Relaxed structures: Fm-3m Ag(100) on F-43m ZnTe(100)

9 cells of Ag(100) on 4 of ZnTe(100), with [01-1] along [01-1]; the film is strained by −0.6% and −0.6% in the plane and +0.8% along its normal. The learned potential PET-MAD placed the film on the substrate, for up to three pairs of terminations. DFT then relaxed up to 6 Å on each side of the interface, with the rest of the substrate held and the rest of the film rigid, and the same atoms of each slab alone.

The strained slab of Fm-3m Ag(100) alone (Ag54), relaxed in r2SCAN+rVV10:
54
Lattice="0 8.606 0 -8.606 0 0 0 0 24" pbc="T T F"
Ag -6.446 0.644 6.901
Ag -3.577 0.644 6.901
Ag -0.709 0.644 6.901
Ag -6.446 3.512 6.901
Ag -3.577 3.512 6.901
Ag -0.709 3.512 6.901
Ag -6.446 6.381 6.901
Ag -3.577 6.381 6.901
Ag -0.709 6.381 6.901
Ag -7.88 2.078 8.903
Ag -5.011 2.078 8.903
Ag -2.143 2.078 8.903
Ag -7.88 4.946 8.903
Ag -5.011 4.946 8.903
Ag -2.143 4.946 8.903
Ag -7.88 7.815 8.903
Ag -5.011 7.815 8.903
Ag -2.143 7.815 8.903
Ag -6.445 0.643 10.952
Ag -3.576 0.643 10.952
Ag -0.708 0.643 10.952
Ag -6.445 3.512 10.952
Ag -3.576 3.512 10.952
Ag -0.708 3.512 10.952
Ag -6.445 6.381 10.952
Ag -3.576 6.381 10.952
Ag -0.708 6.381 10.952
Ag -7.879 2.078 13.029
Ag -5.01 2.078 13.029
Ag -2.142 2.078 13.029
Ag -7.879 4.947 13.029
Ag -5.01 4.947 13.029
Ag -2.142 4.947 13.029
Ag -7.879 7.815 13.029
Ag -5.01 7.815 13.029
Ag -2.142 7.815 13.029
Ag -6.446 0.642 15.094
Ag -3.578 0.642 15.094
Ag -0.709 0.642 15.094
Ag -6.446 3.511 15.094
Ag -3.578 3.511 15.094
Ag -0.709 3.511 15.094
Ag -6.446 6.379 15.094
Ag -3.578 6.379 15.094
Ag -0.709 6.379 15.094
Ag -7.881 2.078 17.121
Ag -5.013 2.078 17.121
Ag -2.144 2.078 17.121
Ag -7.881 4.947 17.121
Ag -5.013 4.947 17.121
Ag -2.144 4.947 17.121
Ag -7.881 7.815 17.121
Ag -5.013 7.815 17.121
Ag -2.144 7.815 17.121

The interface (Ag54Te24Zn24), relaxed in r2SCAN+rVV10:
102
Lattice="0 8.606 0 -8.606 0 0 0 0 44.8" pbc="T T F"
Te -4.298 2.135 6.731
Te -8.601 6.438 6.731
Zn -5.872 2.158 8.658
Zn -2.727 2.161 8.663
Zn -7.03 6.464 8.663
Zn -1.569 6.461 8.658
Te -6.455 0.009 10.054
Te -2.15 0.004 10.052
Te -6.453 4.307 10.052
Te -2.152 4.312 10.054
Zn 0 0.021 11.593
Zn -8.605 4.281 11.59
Zn -4.303 4.324 11.593
Zn -4.302 8.584 11.59
Te -4.303 2.151 13.104
Te 0 2.151 13.104
Te -4.303 6.455 13.104
Te 0 6.455 13.104
Zn -6.455 2.151 14.625
Zn -2.151 2.151 14.625
Zn -6.455 6.455 14.625
Zn -2.151 6.455 14.625
Te -6.455 0 16.147
Te -2.151 0 16.147
Te -6.455 4.303 16.147
Te -2.151 4.303 16.147
Zn -4.303 0 17.668
Zn 0 0 17.668
Zn -4.303 4.303 17.668
Zn 0 4.303 17.668
Te -4.303 2.151 19.189
Te 0 2.151 19.189
Te -4.303 6.455 19.189
Te 0 6.455 19.189
Zn -2.178 2.151 20.691
Zn -6.462 6.454 20.733
Zn -2.141 6.453 20.684
Zn -6.422 2.152 20.753
Te -2.124 4.309 22.198
Te -2.121 8.597 22.198
Te -6.455 4.321 22.314
Te -6.454 8.588 22.312
Zn -0.02 0.965 23.432
Zn -0.022 3.338 23.435
Zn -4.255 4.832 23.538
Zn -4.253 8.078 23.537
Te -3.94 6.455 25.469
Te -0.819 2.151 25.825
Ag -8.043 0.674 27.82
Ag -2.382 0.708 27.837
Ag -8.044 3.627 27.82
Ag -2.383 3.591 27.837
Ag -2.329 6.452 27.841
Ag -5.22 0.727 27.862
Ag -5.221 3.574 27.862
Ag -8.132 6.454 27.866
Ag -5.348 6.454 27.856
Ag -3.799 5.026 29.849
Ag -3.798 7.881 29.849
Ag -6.662 2.151 29.871
Ag -3.788 2.15 29.877
Ag -0.91 2.15 29.858
Ag -6.676 5.009 29.871
Ag -0.939 5.013 29.863
Ag -6.676 7.899 29.871
Ag -0.938 7.893 29.864
Ag -8.102 0.715 31.916
Ag -5.227 0.716 31.929
Ag -2.36 0.719 31.916
Ag -8.102 3.586 31.916
Ag -5.227 3.585 31.929
Ag -2.36 3.582 31.916
Ag -8.107 6.453 31.93
Ag -5.234 6.453 31.898
Ag -2.366 6.453 31.926
Ag -6.666 2.15 33.986
Ag -3.797 2.15 33.986
Ag -0.928 2.15 33.986
Ag -6.666 5.019 33.986
Ag -3.797 5.019 33.986
Ag -0.928 5.019 33.986
Ag -6.666 7.888 33.986
Ag -3.797 7.888 33.986
Ag -0.928 7.888 33.986
Ag -8.102 0.714 36.052
Ag -5.233 0.714 36.052
Ag -2.365 0.714 36.052
Ag -8.102 3.583 36.052
Ag -5.233 3.583 36.052
Ag -2.365 3.583 36.052
Ag -8.102 6.452 36.052
Ag -5.233 6.452 36.052
Ag -2.365 6.452 36.052
Ag -6.668 2.151 38.079
Ag -3.8 2.151 38.079
Ag -0.931 2.151 38.079
Ag -6.668 5.019 38.079
Ag -3.8 5.019 38.079
Ag -0.931 5.019 38.079
Ag -6.668 7.888 38.079
Ag -3.8 7.888 38.079
Ag -0.931 7.888 38.079
